Relaxed structures from a DFT study of interstitial C at the Si core of the basal 30° Shockley partial in SiC (P63mc)

They can include metastable forms and reference structures, such as a clean host or a free molecule. Learned potentials proposed many of the starting structures, and made any amorphous part.

The defect in the dipole's cell (C449Si448), relaxed in r2SCAN:
897
Lattice="19.1785 -20.1684 -0.681 18.2296 20.1684 0.7312 0 0 12.3107" pbc="T T T"
Si 17.135 0.311 0.05
C 15.387 -0.331 0.099
C 20.666 -0.314 0.062
Si 11.865 0.265 0.052
C 17.281 -17.956 0.175
Si 20.842 -17.331 0.185
C 20.892 -15.441 0.241
Si 19.12 -14.806 0.248
Si 19.099 -4.731 0.244
C 19.039 -2.837 0.179
C 24.426 -2.807 0.224
Si 15.485 -2.22 0.204
Si 20.803 -2.203 0.161
Si 26.213 -2.158 0.248
C 15.561 -15.432 0.267
C 19.144 -12.912 0.284
C 24.502 -12.927 0.315
Si 15.589 -12.286 0.314
Si 20.928 -12.288 0.289
C 15.593 -10.403 0.321
C 20.932 -10.398 0.306
Si 17.37 -9.771 0.302
Si 22.714 -9.764 0.331
C 17.361 -7.879 0.291
C 22.703 -7.865 0.333
Si 15.581 -7.261 0.302
Si 20.917 -7.245 0.297
C 15.559 -5.377 0.279
C 20.89 -5.356 0.263
Si 13.779 -4.757 0.316
Si 24.467 -4.705 0.303
C 13.737 -2.864 0.282
Si 10.248 -2.32 0.339
C 13.811 -12.904 0.351
C 10.257 -10.396 0.422
C 26.287 -10.404 0.391
Si 12.036 -9.776 0.37
C 12.032 -7.895 0.356
Si 10.252 -7.288 0.416
Si 26.279 -7.223 0.409
C 10.248 -5.416 0.422
C 26.271 -5.325 0.39
Si 28.071 -9.769 0.456
C 28.066 -7.859 0.482
Si 8.478 -4.787 0.495
Si 29.891 -4.704 0.542
C 8.485 -2.909 0.535
C 31.672 -5.35 0.594
C 29.937 -2.803 0.597
Si 5.001 -2.223 0.647
Si 8.667 0.247 0.592
C 3.223 -2.846 0.66
Si 31.75 -2.193 0.677
C 5.078 -0.329 0.745
C 31.864 -0.295 0.814
Si 3.332 0.312 0.771
Si 35.437 0.322 0.823
Si 30.118 0.357 0.828
C 3.431 2.203 0.867
Si 7.052 2.788 0.937
Si 33.753 2.849 0.937
C 8.847 2.114 0.99
C 30.216 2.237 0.987
C 7.091 4.685 0.996
Si 5.305 5.339 0.962
Si 32.027 5.377 1.047
Si 7.112 7.861 1.044
Si 28.482 2.895 1.073
C 28.481 4.771 1.14
Si 10.697 5.298 1.125
C 10.689 7.213 1.127
Si 26.712 5.404 1.232
C 26.712 7.284 1.229
Si 12.471 7.854 1.209
Si 28.488 7.9 1.163
C 12.464 9.754 1.219
Si 24.927 10.395 1.225
C 24.929 12.277 1.221
Si 12.471 12.923 1.247
C 24.992 2.258 1.322
C 12.495 4.685 1.263
C 23.181 4.753 1.329
Si 16.073 5.351 1.334
Si 21.401 5.373 1.35
C 16.05 7.248 1.288
C 21.384 7.264 1.313
Si 17.826 7.877 1.308
Si 23.155 7.893 1.285
C 17.817 9.766 1.294
C 23.15 9.773 1.265
Si 14.248 10.391 1.263
Si 19.596 10.399 1.293
C 14.253 12.292 1.281
C 19.604 12.292 1.298
Si 17.828 12.915 1.306
Si 23.159 12.906 1.268
C 17.854 14.804 1.335
C 23.175 14.789 1.299
Si 16.083 15.437 1.333
Si 21.412 15.43 1.333
C 14.336 2.19 1.432
C 19.694 2.217 1.448
Si 12.521 2.787 1.36
Si 17.909 2.839 1.441
Si 23.211 2.867 1.385
C 17.861 4.728 1.367
C 16.138 17.333 1.39
Si 17.928 17.963 1.408
Si 25.087 0.374 1.477
C 18.015 19.859 1.486
C 18.039 -0.322 1.6
C 23.355 -0.294 1.579
Si 14.445 0.298 1.611
Si 19.781 0.321 1.571
C 19.94 -17.958 1.708
Si 18.179 -17.325 1.721
C 16.385 -2.848 1.744
C 21.724 -2.821 1.722
Si 18.14 -2.211 1.704
Si 23.498 -2.186 1.723
C 12.657 -0.352 1.701
C 18.223 -15.436 1.779
Si 16.456 -14.8 1.805
Si 21.796 -14.814 1.791
C 16.476 -12.909 1.843
C 21.82 -12.916 1.826
Si 18.256 -12.287 1.828
C 18.261 -10.4 1.839
Si 20.04 -9.767 1.843
C 14.693 -7.882 1.849
C 20.029 -7.872 1.836
Si 18.246 -7.252 1.825
C 18.221 -5.365 1.794
C 23.576 -5.338 1.845
Si 16.437 -4.74 1.802
Si 21.777 -4.719 1.796
Si 12.824 -2.235 1.813
Si 12.925 -12.277 1.899
Si 23.608 -12.293 1.852
C 12.927 -10.4 1.9
C 23.609 -10.398 1.876
Si 14.703 -9.772 1.863
Si 25.393 -9.763 1.924
C 25.384 -7.855 1.938
Si 12.912 -7.267 1.883
Si 23.595 -7.233 1.877
C 12.892 -5.381 1.87
Si 11.112 -4.76 1.945
Si 27.18 -4.673 1.927
C 27.188 -2.742 1.863
Si 9.364 -9.777 1.969
C 9.362 -7.901 1.96
Si 7.589 -7.279 2.02
Si 28.963 -7.227 2.038
C 7.598 -5.403 2.044
C 11.064 -2.834 1.953
C 28.972 -5.321 2.054
Si 5.839 -4.752 2.103
Si 7.665 -2.26 2.116
Si 29.018 -2.182 2.118
Si 32.582 -4.722 2.152
C 5.877 -2.858 2.161
C 32.636 -2.824 2.211
Si 2.353 -2.209 2.209
C 7.828 -0.369 2.195
Si 34.437 -2.201 2.252
C 2.429 -0.314 2.286
C 29.163 -0.275 2.343
C 34.526 -0.304 2.343
Si 0.681 0.32 2.303
Si 6.029 0.287 2.275
Si 32.768 0.333 2.36
C 6.128 2.174 2.442
Si 4.348 2.821 2.425
C 32.853 2.222 2.466
Si 31.104 2.868 2.524
C 4.397 4.713 2.484
Si 9.78 2.728 2.622
C 9.791 4.646 2.628
C 31.132 4.751 2.588
Si 8.001 5.31 2.56
C 8.008 7.222 2.588
Si 27.599 0.529 2.701
C 27.592 2.324 2.672
Si 29.37 5.4 2.663
C 29.377 7.281 2.687
Si 9.792 7.851 2.656
C 9.787 9.755 2.685
Si 11.569 10.393 2.748
Si 25.82 2.921 2.832
C 25.827 4.786 2.798
Si 13.393 5.331 2.804
C 13.374 7.232 2.764
C 24.044 7.279 2.823
Si 15.152 7.868 2.814
Si 20.492 7.885 2.85
Si 25.819 7.899 2.773
C 15.143 9.761 2.809
C 20.485 9.77 2.831
C 25.816 9.773 2.755
Si 16.925 10.395 2.83
Si 22.262 10.4 2.809
C 11.569 12.301 2.773
C 16.932 12.292 2.841
C 22.268 12.288 2.81
Si 15.152 12.916 2.829
Si 20.496 12.914 2.838
C 11.605 2.136 2.902
C 22.349 2.231 2.948
C 15.188 4.715 2.874
C 20.524 4.737 2.902
Si 18.742 5.362 2.898
Si 24.05 5.396 2.85
C 18.72 7.256 2.854
C 15.179 14.808 2.857
C 20.519 14.8 2.867
Si 18.752 15.435 2.883
C 18.801 17.329 2.936
C 17.029 2.207 2.989
Si 15.233 2.825 2.96
Si 20.567 2.849 2.969
C 15.393 -0.335 3.144
C 20.692 -0.31 3.122
C 26.04 -0.268 3.092
Si 17.135 0.311 3.108
Si 22.44 0.337 3.086
C 17.282 -17.953 3.245
Si 20.809 -2.199 3.24
Si 20.844 -17.331 3.261
C 15.562 -15.428 3.339
C 20.893 -15.441 3.319
Si 19.12 -14.806 3.325
C 20.892 -5.353 3.34
Si 19.1 -4.729 3.322
C 13.737 -2.868 3.339
C 19.044 -2.833 3.257
C 24.439 -2.791 3.302
Si 15.485 -2.223 3.269
Si 26.229 -2.159 3.341
Si 11.789 0.254 3.301
C 13.811 -12.899 3.425
C 19.144 -12.912 3.362
C 24.501 -12.923 3.393
Si 15.59 -12.284 3.389
Si 20.929 -12.288 3.367
C 15.594 -10.402 3.396
C 20.933 -10.398 3.384
Si 12.037 -9.775 3.446
Si 17.371 -9.77 3.379
Si 22.714 -9.762 3.409
C 12.033 -7.894 3.433
C 17.361 -7.879 3.367
C 22.704 -7.862 3.411
Si 15.582 -7.261 3.379
Si 20.917 -7.243 3.375
C 15.559 -5.377 3.353
Si 13.78 -4.759 3.389
Si 24.472 -4.696 3.383
C 10.258 -10.392 3.497
C 26.288 -10.403 3.471
Si 28.07 -9.767 3.534
Si 10.252 -7.289 3.484
Si 26.282 -7.214 3.485
C 10.246 -5.418 3.493
C 26.278 -5.303 3.463
C 28.066 -7.855 3.561
Si 8.475 -4.793 3.584
Si 29.888 -4.696 3.621
C 8.473 -2.919 3.646
Si 10.227 -2.318 3.6
C 31.669 -5.345 3.67
C 3.223 -2.845 3.732
C 29.927 -2.788 3.671
Si 5.002 -2.223 3.716
Si 31.747 -2.191 3.75
C 5.087 -0.328 3.789
Si 3.336 0.312 3.828
Si 8.594 0.262 3.842
C 31.85 -0.29 3.879
Si 35.442 0.324 3.886
C 3.433 2.202 3.942
Si 30.107 0.373 3.953
Si 7.037 2.803 4.022
Si 33.755 2.854 4.005
Si 5.302 5.344 4.041
C 8.812 2.138 4.087
C 30.207 2.253 4.064
C 7.083 4.695 4.075
Si 32.029 5.384 4.119
Si 7.112 7.861 4.122
C 10.216 -0.508 4.163
Si 28.479 2.935 4.21
C 28.485 4.798 4.219
Si 10.699 5.298 4.2
C 10.69 7.213 4.204
Si 28.489 7.906 4.236
C 12.501 4.689 4.335
Si 26.71 5.418 4.315
C 26.712 7.294 4.305
Si 12.472 7.854 4.287
C 12.464 9.755 4.297
C 23.15 9.775 4.343
Si 14.247 10.392 4.341
Si 24.927 10.397 4.302
C 24.93 12.279 4.298
Si 12.47 12.926 4.325
Si 23.159 12.907 4.344
C 24.984 2.263 4.401
Si 12.534 2.797 4.432
C 17.86 4.726 4.445
C 23.178 4.756 4.407
Si 16.072 5.35 4.412
Si 21.4 5.375 4.428
C 16.05 7.247 4.366
C 21.383 7.266 4.391
Si 17.826 7.877 4.386
Si 23.153 7.896 4.364
C 17.817 9.766 4.372
Si 19.596 10.399 4.371
C 14.252 12.294 4.359
C 19.604 12.292 4.376
Si 17.828 12.915 4.384
C 17.855 14.804 4.412
C 23.175 14.79 4.371
Si 16.084 15.438 4.409
Si 21.412 15.43 4.409
C 14.352 2.192 4.504
C 19.694 2.216 4.523
Si 17.907 2.836 4.518
Si 23.208 2.869 4.465
C 16.14 17.333 4.462
Si 17.93 17.964 4.483
C 23.346 -0.289 4.634
Si 19.785 0.32 4.639
Si 25.077 0.377 4.58
C 18.018 19.859 4.557
C 18.03 -0.32 4.672
Si 14.53 0.298 4.674
C 19.941 -17.959 4.785
Si 18.177 -17.327 4.797
C 16.377 -2.843 4.821
C 21.728 -2.819 4.798
Si 18.137 -2.209 4.781
Si 23.5 -2.177 4.807
C 12.842 -0.367 4.758
C 18.222 -15.437 4.856
Si 16.454 -14.801 4.883
Si 21.793 -14.81 4.87
C 16.474 -12.909 4.921
C 21.819 -12.913 4.904
Si 18.255 -12.287 4.906
Si 23.608 -12.292 4.931
C 18.26 -10.4 4.917
Si 14.709 -9.775 4.941
Si 20.039 -9.766 4.92
C 14.705 -7.893 4.927
C 20.028 -7.871 4.913
Si 18.245 -7.252 4.902
C 12.925 -5.42 4.948
C 18.218 -5.364 4.871
C 23.58 -5.332 4.921
Si 16.433 -4.738 4.879
Si 21.78 -4.716 4.874
C 27.194 -2.724 4.945
Si 12.87 -2.262 4.887
Si 12.929 -12.269 4.976
C 12.93 -10.394 4.977
C 23.611 -10.395 4.954
Si 9.367 -9.773 5.048
Si 25.394 -9.757 5.001
C 9.365 -7.894 5.038
C 25.388 -7.844 5.015
Si 12.93 -7.287 4.961
Si 23.596 -7.228 4.955
Si 11.152 -4.839 5.019
Si 27.185 -4.655 5.012
C 11.164 -3.01 5.023
Si 7.588 -7.28 5.099
Si 28.964 -7.22 5.116
C 7.59 -5.408 5.125
C 28.973 -5.313 5.132
Si 5.829 -4.758 5.182
Si 32.583 -4.721 5.228
C 5.844 -2.872 5.24
Si 7.602 -2.253 5.198
Si 29.029 -2.148 5.215
C 32.643 -2.824 5.278
Si 2.359 -2.209 5.287
Si 34.443 -2.2 5.322
C 7.615 -0.359 5.296
C 2.446 -0.314 5.362
C 34.553 -0.304 5.4
Si 0.685 0.318 5.379
Si 5.931 0.303 5.366
Si 32.811 0.34 5.413
C 29.179 -0.251 5.454
C 6.103 2.188 5.523
C 32.864 2.23 5.532
Si 4.337 2.833 5.505
Si 31.119 2.885 5.595
C 4.391 4.721 5.563
Si 8.003 5.311 5.637
Si 9.799 2.741 5.69
C 9.796 4.653 5.705
C 31.138 4.766 5.658
Si 29.382 5.434 5.735
C 8.009 7.223 5.666
Si 9.793 7.851 5.734
C 27.591 2.374 5.751
C 13.373 7.231 5.843
C 29.382 7.304 5.759
C 9.787 9.757 5.762
C 25.817 9.777 5.833
Si 11.568 10.396 5.826
C 10.242 -0.517 5.902
Si 25.831 2.938 5.902
C 25.824 4.803 5.874
Si 13.391 5.327 5.885
Si 24.049 5.402 5.929
C 18.719 7.257 5.932
C 24.042 7.285 5.9
Si 15.152 7.867 5.892
Si 20.492 7.886 5.928
Si 25.818 7.903 5.852
C 15.142 9.761 5.886
C 20.486 9.771 5.908
Si 16.924 10.395 5.908
Si 22.262 10.401 5.887
C 11.569 12.304 5.851
C 16.932 12.292 5.919
C 22.269 12.29 5.887
Si 15.152 12.917 5.906
Si 20.496 12.915 5.915
C 15.18 14.809 5.933
C 20.52 14.802 5.944
C 11.635 2.154 5.962
C 22.345 2.231 6.024
Si 15.23 2.824 6.04
Si 20.567 2.849 6.046
C 15.186 4.714 5.955
C 20.523 4.738 5.98
Si 18.742 5.362 5.975
Si 18.752 15.436 5.96
C 18.803 17.331 6.013
C 25.952 -0.261 6.113
C 17.028 2.207 6.07
C 20.686 -0.311 6.19
Si 11.865 0.265 6.208
Si 17.136 0.311 6.202
Si 22.43 0.334 6.155
Si 27.611 0.553 6.152
C 17.28 -17.955 6.324
Si 20.84 -17.331 6.34
C 19.045 -2.834 6.331
Si 20.812 -2.2 6.318
C 15.387 -0.33 6.254
C 15.559 -15.431 6.419
C 20.891 -15.441 6.396
Si 19.118 -14.807 6.404
C 19.143 -12.912 6.439
Si 20.928 -12.288 6.445
C 17.361 -7.879 6.446
C 15.559 -5.376 6.434
C 20.893 -5.352 6.417
Si 19.102 -4.729 6.399
C 13.737 -2.864 6.437
C 24.434 -2.789 6.382
Si 15.486 -2.219 6.359
Si 26.211 -2.119 6.42
C 13.809 -12.899 6.505
C 24.503 -12.925 6.47
Si 15.589 -12.285 6.47
C 15.594 -10.402 6.477
C 20.933 -10.398 6.461
C 26.289 -10.401 6.547
Si 12.038 -9.774 6.526
Si 17.371 -9.77 6.458
Si 22.714 -9.761 6.486
C 12.033 -7.893 6.511
C 22.704 -7.861 6.487
Si 15.582 -7.26 6.458
Si 20.917 -7.242 6.452
C 26.282 -5.285 6.545
Si 13.779 -4.757 6.471
Si 24.472 -4.687 6.465
Si 10.248 -2.32 6.495
C 10.259 -10.392 6.576
Si 28.07 -9.763 6.611
C 28.066 -7.849 6.638
Si 10.253 -7.288 6.572
Si 26.285 -7.201 6.566
C 10.248 -5.416 6.578
C 31.674 -5.345 6.747
Si 8.478 -4.787 6.651
Si 29.895 -4.688 6.699
C 8.485 -2.909 6.691
C 29.952 -2.791 6.742
Si 8.666 0.247 6.748
C 3.222 -2.846 6.816
Si 5 -2.223 6.803
Si 31.77 -2.185 6.82
C 5.076 -0.328 6.901
C 31.964 -0.291 6.922
Si 3.33 0.312 6.926
Si 35.438 0.323 6.966
Si 30.255 0.371 6.968
C 3.429 2.203 7.023
C 8.847 2.114 7.146
C 30.233 2.27 7.122
Si 7.051 2.788 7.092
Si 33.753 2.85 7.086
Si 5.305 5.34 7.118
Si 28.506 3.01 7.243
C 7.091 4.686 7.151
Si 32.026 5.382 7.2
Si 7.113 7.863 7.199
C 28.506 4.854 7.285
Si 10.697 5.298 7.28
C 10.69 7.213 7.283
Si 28.49 7.904 7.317
C 12.496 4.685 7.418
Si 26.714 5.42 7.393
C 16.051 7.248 7.443
C 26.71 7.297 7.385
Si 12.471 7.856 7.365
Si 23.153 7.895 7.443
C 12.464 9.757 7.374
C 17.817 9.767 7.449
C 23.15 9.774 7.422
Si 14.247 10.393 7.418
Si 19.596 10.4 7.449
Si 24.927 10.397 7.382
C 14.252 12.294 7.436
C 24.929 12.278 7.377
Si 12.471 12.928 7.403
Si 23.159 12.907 7.424
C 24.98 2.281 7.458
Si 12.521 2.787 7.515
Si 23.211 2.875 7.539
C 17.861 4.727 7.522
C 23.175 4.76 7.485
Si 16.074 5.351 7.49
Si 21.399 5.376 7.507
C 21.382 7.267 7.469
Si 17.826 7.877 7.464
C 19.604 12.293 7.454
Si 17.828 12.916 7.462
C 17.854 14.806 7.49
C 23.174 14.79 7.454
Si 16.082 15.44 7.486
Si 21.411 15.43 7.489
C 16.136 17.336 7.539
Si 25.029 0.393 7.645
C 14.336 2.19 7.587
C 19.697 2.216 7.6
Si 17.911 2.838 7.595
Si 17.928 17.964 7.561
C 18.015 19.859 7.634
C 18.046 -0.322 7.747
C 23.308 -0.291 7.711
Si 19.791 0.319 7.714
Si 14.447 0.298 7.766
C 19.937 -17.959 7.864
Si 18.174 -17.328 7.877
C 18.22 -15.439 7.935
Si 21.796 -14.814 7.946
C 18.221 -5.365 7.947
C 16.387 -2.847 7.898
C 21.727 -2.82 7.878
Si 18.143 -2.211 7.857
Si 23.512 -2.178 7.903
C 12.658 -0.352 7.856
Si 16.452 -14.804 7.962
C 16.473 -12.912 7.999
C 21.821 -12.915 7.981
Si 18.255 -12.288 7.983
Si 23.608 -12.292 8.007
C 18.26 -10.401 7.995
C 23.61 -10.396 8.03
Si 14.704 -9.77 8.019
Si 20.039 -9.767 7.997
C 14.694 -7.881 8.004
C 20.029 -7.872 7.99
Si 12.913 -7.267 8.039
Si 18.247 -7.252 7.979
Si 23.596 -7.227 8.031
C 12.892 -5.381 8.026
C 23.579 -5.336 7.998
Si 16.438 -4.74 7.956
Si 21.782 -4.715 7.952
C 27.215 -2.659 8.02
Si 12.825 -2.235 7.968
Si 12.928 -12.272 8.058
C 12.929 -10.397 8.056
Si 9.365 -9.778 8.126
Si 25.394 -9.757 8.077
C 9.362 -7.902 8.116
C 25.387 -7.846 8.089
Si 11.112 -4.76 8.1
Si 27.184 -4.615 8.097
C 11.064 -2.834 8.108
Si 7.589 -7.279 8.176
Si 28.961 -7.212 8.193
C 7.598 -5.404 8.2
C 28.97 -5.302 8.209
Si 5.839 -4.752 8.259
Si 32.582 -4.718 8.308
C 5.876 -2.858 8.316
Si 7.665 -2.261 8.272
Si 29.08 -2.114 8.286
C 32.64 -2.819 8.365
Si 2.351 -2.209 8.365
Si 34.441 -2.2 8.407
C 7.827 -0.369 8.351
C 2.425 -0.314 8.442
Si 6.028 0.287 8.43
C 29.527 -0.274 8.49
C 34.553 -0.305 8.497
Si 0.674 0.319 8.46
Si 32.805 0.33 8.519
Si 27.938 0.608 8.469
C 6.127 2.174 8.598
C 32.865 2.222 8.618
Si 4.347 2.821 8.58
C 4.397 4.713 8.639
Si 31.116 2.87 8.68
C 31.136 4.757 8.744
Si 8.001 5.311 8.715
C 8.008 7.223 8.743
C 27.665 2.42 8.788
Si 9.78 2.728 8.777
C 9.791 4.646 8.783
Si 29.381 5.426 8.827
C 29.382 7.299 8.848
Si 9.792 7.852 8.811
C 9.787 9.758 8.839
C 13.374 7.233 8.919
Si 25.819 7.9 8.931
C 25.816 9.774 8.912
Si 11.567 10.398 8.903
C 11.567 12.307 8.928
Si 25.865 2.887 8.969
C 15.188 4.715 9.029
C 25.833 4.775 8.953
Si 13.393 5.331 8.959
Si 24.058 5.39 9.005
C 18.719 7.256 9.01
C 24.046 7.277 8.978
Si 15.153 7.868 8.97
Si 20.492 7.886 9.006
C 15.143 9.761 8.964
C 20.485 9.771 8.987
Si 16.924 10.396 8.985
Si 22.262 10.4 8.965
C 16.932 12.293 8.996
C 22.268 12.289 8.966
Si 15.152 12.918 8.984
Si 20.496 12.914 8.993
C 15.179 14.811 9.012
C 20.518 14.801 9.022
Si 18.75 15.436 9.038
C 11.605 2.136 9.057
C 17.031 2.206 9.144
C 22.346 2.232 9.103
Si 15.234 2.825 9.115
Si 20.568 2.848 9.124
C 20.522 4.737 9.058
Si 18.741 5.362 9.053
C 18.797 17.33 9.092
C 25.673 -0.257 9.244
Si 22.418 0.334 9.239
C 15.396 -0.335 9.298
C 20.676 -0.313 9.276
Si 17.141 0.31 9.261
C 17.28 -17.957 9.407
Si 20.842 -17.332 9.416
C 19.04 -2.836 9.411
Si 15.486 -2.223 9.423
Si 20.806 -2.204 9.394
C 15.559 -15.434 9.499
C 20.892 -15.442 9.474
Si 19.118 -14.808 9.481
C 19.143 -12.913 9.517
C 24.501 -12.923 9.548
Si 15.589 -12.287 9.547
Si 20.928 -12.288 9.522
C 20.932 -10.398 9.539
Si 17.37 -9.771 9.535
C 17.361 -7.88 9.522
Si 15.582 -7.261 9.535
Si 20.917 -7.245 9.529
C 15.56 -5.377 9.509
C 20.891 -5.356 9.493
Si 13.78 -4.759 9.544
Si 19.101 -4.73 9.477
Si 24.472 -4.683 9.544
C 13.738 -2.868 9.494
C 24.445 -2.806 9.472
Si 26.301 -2.017 9.539
Si 11.79 0.254 9.456
C 13.81 -12.903 9.585
C 15.593 -10.403 9.551
C 26.288 -10.403 9.623
Si 12.037 -9.776 9.603
Si 22.714 -9.763 9.563
C 12.033 -7.895 9.589
C 22.704 -7.864 9.564
Si 10.253 -7.289 9.64
Si 26.284 -7.204 9.637
C 10.247 -5.419 9.648
C 26.279 -5.297 9.617
C 10.258 -10.395 9.657
Si 28.07 -9.764 9.688
C 28.066 -7.853 9.714
Si 8.476 -4.793 9.739
C 31.672 -5.345 9.826
Si 29.889 -4.694 9.778
C 8.473 -2.919 9.801
C 29.942 -2.798 9.834
Si 10.227 -2.318 9.755
C 27.113 -0.202 9.793
C 3.222 -2.845 9.887
Si 5.001 -2.223 9.872
Si 31.762 -2.187 9.915
C 5.086 -0.328 9.944
Si 3.334 0.312 9.983
Si 8.594 0.262 9.997
C 31.942 -0.297 10.064
Si 30.21 0.345 10.1
Si 35.437 0.321 10.056
C 3.432 2.202 10.097
C 8.812 2.138 10.242
C 30.238 2.243 10.223
Si 7.037 2.803 10.177
Si 33.752 2.846 10.169
C 7.083 4.696 10.23
Si 5.302 5.344 10.196
C 10.217 -0.508 10.318
Si 28.504 2.943 10.336
Si 32.026 5.377 10.281
Si 7.112 7.862 10.276
C 28.499 4.809 10.381
Si 10.699 5.298 10.355
C 10.69 7.213 10.358
Si 12.472 7.855 10.441
Si 28.489 7.901 10.399
C 12.501 4.689 10.489
Si 26.717 5.406 10.467
C 16.05 7.247 10.521
C 21.383 7.265 10.546
C 26.712 7.287 10.462
Si 17.826 7.877 10.541
Si 23.155 7.892 10.519
C 12.464 9.756 10.451
C 17.817 9.766 10.527
C 23.15 9.773 10.499
Si 14.247 10.392 10.496
Si 19.596 10.399 10.527
Si 24.927 10.396 10.458
C 14.253 12.294 10.513
C 19.603 12.292 10.532
C 24.929 12.278 10.454
Si 12.471 12.927 10.481
Si 17.828 12.915 10.54
Si 23.159 12.907 10.499
C 23.175 14.79 10.527
C 24.979 2.256 10.56
Si 12.535 2.797 10.587
Si 23.211 2.87 10.618
C 17.86 4.726 10.601
C 23.178 4.754 10.562
Si 16.072 5.349 10.568
Si 21.401 5.374 10.583
C 17.854 14.805 10.568
Si 16.082 15.439 10.566
Si 21.411 15.43 10.564
C 16.137 17.335 10.622
Si 17.927 17.963 10.642
C 14.353 2.192 10.659
C 19.695 2.215 10.68
Si 17.908 2.836 10.674
C 18.014 19.859 10.72
C 18.029 -0.321 10.831
C 23.242 -0.304 10.842
Si 14.532 0.297 10.828
Si 19.782 0.319 10.799
Si 24.933 0.367 10.755
C 19.941 -17.96 10.942
Si 18.135 -2.211 10.936
C 12.843 -0.367 10.913
Si 18.177 -17.328 10.956
C 18.222 -15.439 11.013
Si 16.454 -14.803 11.04
Si 21.793 -14.81 11.024
C 18.218 -5.365 11.026
Si 16.433 -4.739 11.035
Si 21.777 -4.722 11.028
C 16.375 -2.844 10.977
C 21.713 -2.83 10.956
Si 12.87 -2.262 11.042
Si 23.489 -2.195 10.951
C 16.474 -12.911 11.077
C 21.819 -12.913 11.059
Si 12.926 -12.277 11.136
Si 18.255 -12.288 11.061
Si 23.607 -12.293 11.085
C 12.928 -10.399 11.134
C 18.26 -10.401 11.073
C 23.61 -10.397 11.109
Si 14.708 -9.778 11.097
Si 20.039 -9.767 11.075
C 14.704 -7.895 11.082
C 20.028 -7.872 11.068
Si 12.929 -7.288 11.117
Si 18.245 -7.253 11.057
Si 23.595 -7.233 11.109
C 12.926 -5.42 11.103
C 23.574 -5.346 11.077
C 27.202 -2.792 11.135
Si 9.366 -9.774 11.204
Si 25.394 -9.76 11.153
C 9.365 -7.895 11.194
C 25.387 -7.85 11.165
Si 11.152 -4.839 11.174
Si 27.181 -4.677 11.178
C 11.165 -3.01 11.178
Si 7.588 -7.281 11.255
Si 28.966 -7.227 11.271
C 7.59 -5.408 11.28
C 28.976 -5.328 11.289
Si 5.829 -4.758 11.337
Si 32.582 -4.723 11.387
C 5.844 -2.872 11.395
C 32.64 -2.828 11.449
Si 7.602 -2.253 11.353
Si 2.358 -2.21 11.443
Si 29.025 -2.166 11.358
Si 34.44 -2.202 11.489
C 7.615 -0.359 11.45
C 2.445 -0.314 11.519
Si 0.684 0.318 11.539
Si 5.931 0.303 11.521
Si 27.531 0.419 11.473
C 29.243 -0.282 11.601
C 34.548 -0.307 11.587
Si 32.8 0.328 11.612
C 6.103 2.188 11.678
C 32.865 2.22 11.706
Si 4.337 2.832 11.66
C 4.391 4.721 11.717
Si 9.799 2.741 11.845
Si 31.116 2.866 11.76
C 31.136 4.751 11.826
Si 8.003 5.311 11.792
C 8.008 7.223 11.821
C 27.604 2.282 11.865
C 9.796 4.653 11.86
Si 29.376 5.408 11.906
C 29.379 7.286 11.928
Si 9.793 7.85 11.889
C 9.787 9.756 11.916
Si 25.853 2.902 12.048
C 25.832 4.778 12.029
Si 13.391 5.327 12.04
C 13.372 7.23 11.998
Si 15.152 7.867 12.047
Si 25.82 7.897 12.007
C 15.142 9.76 12.041
C 25.817 9.773 11.989
Si 11.569 10.393 11.981
Si 22.262 10.4 12.042
C 11.571 12.299 12.006
C 22.269 12.29 12.043
C 10.242 -0.517 12.057
C 11.636 2.154 12.116
C 15.186 4.714 12.11
C 20.523 4.738 12.135
Si 18.741 5.362 12.13
Si 24.056 5.391 12.081
C 18.72 7.257 12.087
C 24.046 7.276 12.056
Si 20.493 7.885 12.083
C 20.486 9.77 12.064
Si 16.924 10.395 12.063
C 16.932 12.291 12.074
Si 15.153 12.916 12.062
Si 20.496 12.914 12.071
C 15.18 14.808 12.09
C 20.52 14.801 12.1
Si 18.752 15.436 12.116
C 17.028 2.207 12.226
C 22.343 2.231 12.186
Si 15.23 2.824 12.196
Si 20.565 2.849 12.203
C 18.802 17.33 12.171
C 25.996 -0.279 12.316
Si 22.4 0.335 12.341
